Relaxed structures: amorphous Al43B29Zr19Si9 oxide

A learned potential made each cell by melting and quenching, and DFT then relaxed it at 0 K.

A cell of the glass, with its volume free (Al17B11O62Si3Zr7), relaxed in r2SCAN+rVV10:
100
Lattice="10.366 0 0 0 10.366 0 0 0 10.366" pbc="T T T"
O 2.207 3.894 0.069
O 10.073 5.395 0.055
Al 3.937 2.05 0.275
O 4.615 0.455 0.531
O 7.733 8.079 0.611
B 1.566 2.899 0.697
O 2.01 6.627 0.728
O 0.275 2.575 0.843
O 1.818 9.443 1.037
O 7.86 5.601 1.115
Zr 8.837 3.558 1.196
O 9.424 9.828 1.202
O 2.386 1.918 1.253
Al 3.641 9.57 1.302
O 5.115 5.893 1.81
Si 8.105 9.033 1.839
Zr 0.755 0.503 2.029
O 8.588 1.841 1.987
O 6.616 3.716 1.961
O 4.436 2.715 2.065
Si 6.574 5.382 2.08
Zr 3.207 6.416 2.393
O 7.022 10.126 2.429
O 4.114 8.337 2.452
B 5.703 2.812 2.553
O 2.91 0.191 2.913
O 1.164 5.591 2.911
O 9.594 4.271 3.03
Al 3.025 1.982 3.116
B 10.261 5.475 3.297
O 8.069 8.216 3.311
Al 7.742 1.242 3.382
O 1.238 2.149 3.412
O 6.175 2.045 3.554
O 7.153 5.712 3.634
O 0.319 9.941 3.729
O 3.251 4.948 3.928
Al 3.338 9.146 3.977
Al 6.534 9.245 4.023
O 2.608 7.492 4.08
Al 10.33 3.039 4.177
O 9.842 6.309 4.295
O 8.926 2.057 4.503
O 4.911 9.87 4.455
O 3.751 2.305 4.685
Al 8.254 7.029 4.723
B 6.718 5.092 4.836
O 7.37 0.22 4.916
O 5.669 4.33 4.894
Zr 1.681 5.959 5.074
B 0.643 10.012 5.058
O 6.415 7.837 5.158
Al 3.989 3.98 5.303
O 0.675 3.973 5.503
O 1.988 9.581 5.455
Zr 5.328 1.224 5.626
O 7.519 5.53 5.877
O 10.19 0.083 6.013
Al 8.726 1.062 5.983
O 8.858 7.918 6.147
O 3.087 5.113 6.394
O 1.497 7.447 6.424
B 5.884 7.681 6.419
B 1.972 8.697 6.614
O 4.665 2.994 6.85
O 4.6 7.545 6.763
O 4.458 0.212 6.913
O 9.267 2.493 7.018
Al 0.435 3.325 7.144
O 7.262 1.068 7.231
B 8.153 8.235 7.199
O 6.885 7.502 7.453
Al 3.732 6.231 7.578
Al 7.097 5.554 7.656
O 1.382 2.085 7.826
O 2.431 9.074 7.843
O 6.941 3.696 7.936
O 8.424 9.306 8.046
O 5.242 5.332 8.093
Si 5.31 3.643 8.168
Al 8.134 2.385 8.335
O 0.298 4.663 8.32
B 7.408 0.07 8.375
B 1.6 1.126 8.724
O 2.454 6.383 8.738
O 8.46 5.846 8.763
O 6.259 9.906 8.849
Zr 4.33 10.02 8.824
B 9.5 4.808 9.15
O 0.685 0.183 9.241
O 8.272 0.844 9.323
O 2.897 1.118 9.266
O 8.836 3.552 9.508
O 4.94 3.001 9.567
Al 9.472 9.81 9.617
O 10.05 8.036 9.723
Zr 1.778 8.234 9.711
Al 1.481 5.366 9.833
O 3.771 8.552 10.085
Al 8.795 6.807 10.325

A cell of the glass, with its volume free (Al15B11O61Si4Zr7), relaxed in r2SCAN+rVV10:
98
Lattice="10.822 0 0 0 10.822 0 0 0 10.822" pbc="T T T"
O 3.817 0.355 0.086
O 1.089 10.402 0.138
O 2.142 2.108 0.324
O 4.414 4.554 0.294
Al 2.446 7.358 0.476
Al 5.288 7.554 0.677
O 0.372 4.603 1.047
B 5.582 4.697 0.969
Al 0.958 0.97 1.141
O 0.826 7.367 1.147
O 6.159 5.966 1.192
O 10.314 1.83 1.309
Al 10.176 6.037 1.299
Zr 2.333 4.182 1.403
O 5.873 0.701 1.592
O 3.759 7.656 1.609
O 6.108 3.674 1.675
O 6.088 8.459 2.099
Al 10.38 3.311 2.154
O 9.111 4.744 2.224
Al 5.265 2.269 2.254
B 0.521 7.933 2.378
O 3.609 2.72 2.513
O 1.73 0.681 2.777
O 2.659 5.429 2.797
O 10.192 7.288 2.809
B 7.311 8.432 2.761
O 1.093 3.287 3.043
Al 6.557 5.876 2.969
O 1.182 8.848 3.046
O 7.806 9.615 3.14
O 7.746 7.199 3.211
O 3.948 9.784 3.209
B 8.457 4.205 3.301
Al 4.346 8.003 3.38
Zr 5.907 10.409 3.39
Al 2.291 2.177 3.595
O 5.055 6.367 3.604
Al 2.25 10.073 3.602
O 9.054 3.041 3.748
O 5.632 1.654 3.887
O 7.345 4.663 3.903
Al 3.57 5.646 4.245
Al 9.21 7.271 4.301
O 3.029 7.385 4.649
O 5.637 8.665 4.668
O 9.756 5.802 4.959
B 6.259 1.497 5.111
O 2.408 1.684 5.245
O 4.111 4.363 5.189
O 6.44 0.185 5.415
Al 8.512 2.82 5.432
O 2.337 9.84 5.407
O 8.614 8.292 5.62
O 6.737 2.649 5.698
O 8.942 1.214 5.866
B 10.236 5.024 5.909
Si 2.288 8.239 5.875
Al 5.397 3.885 6.21
O 0.738 7.897 6.159
Zr 6.766 8.94 6.28
O 9.467 3.927 6.392
O 10.751 10.539 6.382
B 10.017 0.867 6.534
O 0.632 5.06 6.551
Zr 1.786 0.754 6.825
O 6.402 5.112 6.874
O 3.251 8.066 7.163
O 4.673 2.757 7.302
Zr 10.049 8.627 7.305
O 10.749 1.735 7.372
O 6.15 7.365 7.586
B 6.638 6.033 7.803
O 8.035 9.837 7.824
Zr 0.228 3.702 7.923
O 5.692 9.854 7.897
O 2.114 2.765 8.013
O 9.439 6.969 8.151
Si 3.66 3.189 8.442
B 6.926 10.32 8.533
O 2.434 10.62 8.482
Zr 4.469 8.325 8.686
O 3.732 4.777 8.788
O 0.291 9.167 8.834
O 7.34 5.773 8.966
O 9.815 4.57 9.152
Si 8.935 5.958 9.319
O 6.815 0.251 9.628
Si 1.585 9.743 9.602
O 4.049 2.33 9.752
O 2.622 8.488 9.935
B 3.815 5.44 10.046
O 4.607 6.69 9.978
O 5.422 9.004 10.477
B 3.301 1.556 10.598
O 2.5 5.717 10.639
O 9.134 6.495 10.819
Al 5.53 10.764 10.804

A cell of the glass, with its volume free (Al17B11O62Si3Zr7), relaxed in r2SCAN+rVV10:
100
Lattice="10.4819 0 0 0 10.4819 0 0 0 10.4819" pbc="T T T"
O 5.338 0.309 0.112
O 6.934 8.78 0.075
B 10.167 0.713 0.227
O 2.109 2.64 0.213
Al 5.162 9.032 0.187
O 9.158 10.297 0.23
O 6.337 5.959 0.334
Al 7.375 0.063 0.396
Al 0.195 7.227 0.494
Si 5.325 4.78 0.643
Al 2.197 4.432 0.691
O 3.807 5.282 0.847
O 0.84 0.536 0.956
O 1.463 6.072 1.023
O 9.186 6.443 1.053
O 1.098 8.473 1.332
Al 1.933 1.947 1.79
Zr 2.906 7.344 1.782
O 5.636 3.926 2.02
O 4.705 8.771 2.036
O 7.108 0.532 2.139
O 10.394 3.951 2.166
O 2.594 3.559 2.326
O 2.961 0.695 2.542
Al 9.419 5.405 2.481
B 10.118 2.728 2.721
Zr 0.635 9.936 2.72
O 8.845 2.3 2.876
O 0.624 1.792 3.003
Al 4.147 3.703 2.996
O 9.213 9.67 3.138
O 7.93 4.808 3.214
B 5.315 9.226 3.162
B 4.079 0.868 3.267
Zr 7.02 2.763 3.304
O 3.742 6.185 3.252
O 4.792 2.034 3.354
Si 7.684 10.124 3.381
O 2.18 8.517 3.49
O 6.591 8.906 3.52
O 10.195 6.555 3.552
O 4.628 10.214 3.988
B 3.214 5.625 4.364
O 3.827 4.335 4.633
O 7.475 0.676 4.691
B 2.224 9.14 4.68
O 1.329 10.192 4.781
Al 7.91 4.883 4.993
O 6.811 3.507 5.055
O 2.193 6.075 5.084
O 9.602 4.558 5.397
Zr 0.227 6.432 5.408
O 9.806 1.336 5.576
O 3.441 1.482 5.71
O 1.472 3.105 5.746
O 7.967 6.416 5.84
O 3.033 8.903 5.761
Si 8.556 0.383 5.934
Al 3.21 3.245 5.912
O 8.802 9.27 5.881
Al 4.211 10.369 5.992
Zr 1.143 1.17 6.362
O 5.891 7.405 6.541
Al 0.127 3.876 6.6
B 7.204 7.08 6.741
O 0.511 8.009 6.658
O 5.637 9.729 6.712
O 0.827 5.37 7.158
O 3.504 4.247 7.312
B 5.489 8.51 7.279
Al 1.989 8.893 7.368
O 8.468 0.487 7.608
O 6.445 5.059 7.745
O 3.22 10.305 7.656
O 10.402 2.65 7.801
O 7.84 3.184 7.817
Zr 9.501 8.946 7.782
O 0.696 10.152 7.766
O 7.814 7.634 7.901
B 3.375 1.119 8.147
Al 2.31 5.554 8.133
O 2.217 1.851 8.174
B 7.593 4.444 8.209
O 4.591 1.674 8.307
Al 4.903 4.611 8.305
O 2.514 7.512 8.327
O 4.91 8.325 8.541
Al 8.745 1.963 8.65
O 4.031 6.007 8.883
O 8.414 5.144 9.049
B 3.833 7.423 9.027
Al 1.108 2.778 9.241
O 1.607 4.544 9.42
O 9.895 7.774 9.486
Al 5.632 1.79 9.668
O 7.371 1.565 9.839
O 10.079 1.869 9.947
O 5.298 3.642 9.875
Zr 7.924 6.872 9.947
O 3.756 7.925 10.428

A cell of the glass, with its volume free (Al16B10O61Si4Zr7), relaxed in r2SCAN+rVV10:
98
Lattice="10.4195 0 0 0 10.4195 0 0 0 10.4195" pbc="T T T"
Zr 4.33 8.948 0.127
B 6.002 2.491 0.176
O 3.033 5.298 0.188
O 8.575 5.705 0.22
O 10.11 7.99 0.332
O 9.912 3.46 0.473
O 7.38 2.651 0.591
O 6.169 8.312 0.725
O 1.441 10.087 0.849
Al 8.512 1.285 0.983
O 0.697 5.763 1.062
Si 9.652 6.502 1.085
O 3.473 7.601 1.078
O 5.105 2.981 1.151
B 5.319 4.417 1.234
B 0.157 2.792 1.466
O 1.476 3.211 1.641
Al 2.359 6.303 1.641
O 7.751 10.306 1.57
Al 0.454 8.959 1.695
O 5.085 10.25 1.806
Si 6.509 9.358 1.886
O 9.928 1.735 2.068
O 5.181 5.042 2.39
O 9.136 7.021 2.51
O 1.507 7.825 2.544
Zr 4.849 1.588 2.93
B 2.13 3.6 2.935
O 2.452 5.06 3.017
O 9.92 9.533 3.047
O 6.692 2.137 3.166
O 3.427 3.028 3.203
B 2.335 8.672 3.303
O 6.895 8.68 3.364
O 1.976 9.997 3.48
Al 8.733 8.335 3.562
O 3.479 8.12 3.716
Al 4.143 4.731 3.788
O 1.191 3.007 3.953
Zr 0.447 0.726 4.142
O 9.083 3.753 4.086
Al 8.003 2.408 4.224
O 8.838 0.79 4.537
O 4.551 0.736 4.586
O 4.368 6.198 4.838
Si 0.044 3.716 4.943
B 3.729 7.5 4.943
O 4.994 3.951 5.243
Al 6.561 8.306 5.176
O 8.462 8.219 5.279
O 4.812 8.424 5.634
O 0.505 5.026 5.701
O 7.295 2.191 5.844
O 10.291 2.416 5.932
O 6.715 6.681 5.944
O 2.643 7.404 5.911
O 1.083 0.157 6.005
Al 7.94 0.547 6.032
O 6.586 9.911 6.061
Al 4.835 10.375 6.083
Al 5.415 5.505 6.199
Al 5.772 2.834 6.339
B 2.237 0.361 6.735
Al 8.331 7.11 6.743
O 3.278 9.913 6.866
O 4.918 1.527 7.097
O 6.436 4.299 7.203
O 8.628 5.342 7.228
O 10.103 7.286 7.231
O 2.309 1.548 7.436
Al 0.083 5.389 7.363
O 8.854 0.501 7.52
Zr 3.716 7.815 7.461
B 7.734 4.394 7.694
Zr 0.229 1.761 7.831
O 4.465 5.899 7.794
O 7.652 7.974 8.12
O 0.374 3.735 8.169
Al 3.978 1.824 8.611
O 5.355 8.666 8.615
B 6.758 8.843 8.586
O 8.113 3.557 8.663
O 0.844 10.103 8.72
B 8.335 0.341 8.815
O 1.045 5.953 8.803
Zr 0.593 7.977 8.834
O 3.392 3.492 8.937
O 2.615 8.178 9.058
O 7.201 10.074 9.072
Al 4.288 4.975 9.348
O 5.589 1.921 9.503
O 3.377 0.422 9.693
O 9.088 0.977 9.751
O 1.258 1.953 9.769
Si 1.744 0.417 9.903
Zr 1.475 4.163 9.926
Al 8.315 4.032 10.307
O 5.71 4.887 10.403

A cell of the glass, with its volume free (Al16B12O64Si3Zr8), relaxed in r2SCAN+rVV10:
103
Lattice="10.7345 0 0 0 10.7345 0 0 0 10.7345" pbc="T T T"
O 9.366 9.318 0.039
O 9.087 6.216 0.05
Zr 7.59 10.571 0.107
Si 0.269 9.363 0.221
O 7.692 2.041 0.279
O 4.972 2.819 0.418
O 5.063 6.913 0.493
O 6.527 4.601 0.767
O 1.985 2.068 0.859
Al 3.267 3.207 0.879
O 0.952 4.952 0.947
O 10.343 1.89 1.202
B 5.971 3.497 1.213
Al 10.034 5.464 1.232
O 6.416 9.377 1.257
O 3.582 8.725 1.475
B 0.883 2.15 1.643
Al 5.245 8.198 1.739
O 0.7 9.66 1.793
Zr 8.608 2.203 2.097
O 7.949 0.347 2.179
O 9 4.293 2.26
O 3.864 3.801 2.432
O 6.242 3.01 2.494
Al 2.33 9.362 2.522
O 10.039 6.354 2.787
O 8.734 8.652 2.948
Al 7.266 9.558 2.93
O 1.059 2.595 2.95
O 4.627 1.455 3.228
B 5.001 2.746 3.218
O 6.015 8.221 3.341
O 2.83 10.702 3.439
Si 8.889 5.399 3.516
O 1.926 7.962 3.53
Zr 10.476 8.311 3.555
O 7.445 5.956 3.794
B 4.018 0.394 3.887
Al 3.737 4.802 3.85
O 9.7 1.939 3.996
B 0.309 2.434 4.072
O 4.385 6.405 4.124
O 4.912 3.547 4.496
Al 6.12 6.881 4.547
O 0.068 10.047 4.582
O 7.516 10.359 4.606
O 2.263 5.21 4.673
O 9.664 4.754 4.796
Al 2.83 7.149 4.817
O 4.78 10.463 4.802
O 0.825 2.707 5.28
Zr 9.504 0.34 5.418
O 10.136 7.519 5.416
B 7.258 9.584 5.72
B 4.559 3.073 5.798
B 4.835 9.54 5.848
O 3.825 1.97 5.903
Al 1.433 4.236 5.913
O 3.737 8.533 5.909
O 6.131 8.847 5.914
B 9.384 4.447 6.096
O 6.269 6.257 6.188
O 1.657 7.268 6.163
B 0.36 7.769 6.32
O 8.2 4.102 6.571
O 8.306 9.626 6.592
O 4.907 3.88 6.823
O 10.56 4.464 6.905
O 10.23 0.435 7.228
O 4.847 10.382 7.231
O 2.365 4.284 7.316
Al 3.686 1.05 7.365
O 0.344 8.646 7.392
Zr 6.593 4.922 7.494
O 2.266 0.086 7.635
Zr 2.499 8.651 7.584
Al 0.799 0.751 8.357
Al 3.659 4.072 8.38
Si 0.046 3.81 8.475
Zr 9.208 9.402 8.459
O 0.865 2.444 8.564
O 2.634 6.985 8.623
O 3.95 2.253 8.677
O 6.703 2.881 8.662
O 9.209 7.404 8.704
Al 5.525 9.763 8.809
O 4.983 5.09 9.021
O 8.584 0.612 9.142
O 9.32 3.594 9.076
O 7.146 9.182 9.143
O 7.325 6.054 9.208
Al 8.226 2.32 9.322
O 0.698 5.001 9.34
O 3.995 8.972 9.263
Al 5.45 2.102 9.587
B 8.608 6.577 9.578
O 0.563 10.329 9.661
O 5.736 0.427 9.864
O 2.802 4.381 10.299
Al 5.987 5.722 10.32
B 1.456 4.772 10.435
Zr 3.158 7.537 10.405
O 1.221 8.051 10.697

A cell of the glass, with its volume free (Al17B11O62Si3Zr7), relaxed in r2SCAN+rVV10:
100
Lattice="10.8323 0 0 0 10.8323 0 0 0 10.8323" pbc="T T T"
O 5.194 7.342 0.141
O 2.594 0.783 0.273
Al 0.078 9.727 0.295
Al 7.859 3.249 0.437
O 9.712 8.493 0.406
B 9.886 1.317 0.483
Zr 2.081 4.761 0.532
O 7.098 1.594 0.815
O 9.616 2.615 0.85
Si 8.416 7.814 1.031
O 4.92 10.382 1.041
O 1.477 9.286 1.181
O 10.467 0.404 1.328
O 3.861 3.469 1.34
O 7.313 8.934 1.447
Al 3.033 10.309 1.365
O 0.452 4.873 1.813
Zr 5.419 8.517 1.905
O 8.214 4.195 1.986
Al 9.977 3.762 2.222
O 8.665 6.787 2.25
O 3.462 8.637 2.188
B 7.156 1.311 2.254
B 3.418 3.615 2.636
O 8.207 0.715 2.783
O 2.646 4.709 2.816
O 2.368 0.096 2.924
O 6.058 1.724 2.876
Al 7.634 5.59 3.011
Al 9.896 0.549 3.102
O 6.097 6.627 3.097
Zr 1.655 8.813 3.151
O 10.415 2.281 3.335
O 10.521 9.638 3.392
O 3.591 2.672 3.63
Al 1.126 5.244 3.675
O 1.302 6.992 3.921
O 5.334 8.841 4.027
O 10.379 4.418 4.059
Al 2.729 1.171 4.194
Al 5.22 2.066 4.294
B 10.19 3.098 4.493
Si 5.609 7.276 4.542
O 7.465 4.891 4.597
B 9.883 9.604 4.653
O 4.329 0.653 4.856
O 2.763 8.998 4.919
O 9.697 0.106 5.006
O 4.28 6.673 5.169
O 5.893 3.217 5.306
O 9.507 8.503 5.277
O 1.864 5.128 5.422
Al 4.36 9.786 5.354
O 1.609 1.28 5.486
O 9.746 2.671 5.64
B 6.816 4.179 5.555
O 6.767 7.422 5.695
Zr 2.4 7.177 5.883
Al 10.061 1.138 6.456
B 6.633 8.519 6.535
O 5.62 9.395 6.515
B 2.272 4.707 6.674
O 7.022 4.422 6.92
Al 2.019 0.579 6.994
O 0.75 7.605 6.975
O 3.339 10.284 6.986
Zr 9.645 7.683 7.115
O 2.069 3.525 7.196
O 0.43 10.65 7.266
O 2.886 5.731 7.417
O 7.654 8.697 7.427
O 8.601 0.83 7.558
O 3.54 8.141 7.949
O 10.691 2.212 7.951
O 9.066 6.049 8.043
B 3.632 9.484 8.082
O 9.695 9.331 8.426
B 0.092 9.989 8.45
Al 8.045 10.157 8.353
O 2.456 1.44 8.536
Al 1.325 2.882 8.588
Zr 7.535 5.023 8.642
Al 9.203 1.958 8.799
O 5.946 6.384 9.011
Zr 3.744 6.428 9.189
O 3.865 10.138 9.278
O 8.423 3.343 9.485
O 0.832 9.993 9.543
O 6.904 10.484 9.553
Si 3.372 0.801 9.737
O 3.795 4.496 9.824
O 4.789 1.675 10.036
O 9.537 0.852 10.101
O 1.171 3.581 10.14
B 6.283 6.937 10.253
O 2.33 6.525 10.541
O 7.608 6.93 10.614
Al 4.841 3.398 10.677
O 6.413 4.101 10.66
Al 6.022 0.426 10.763
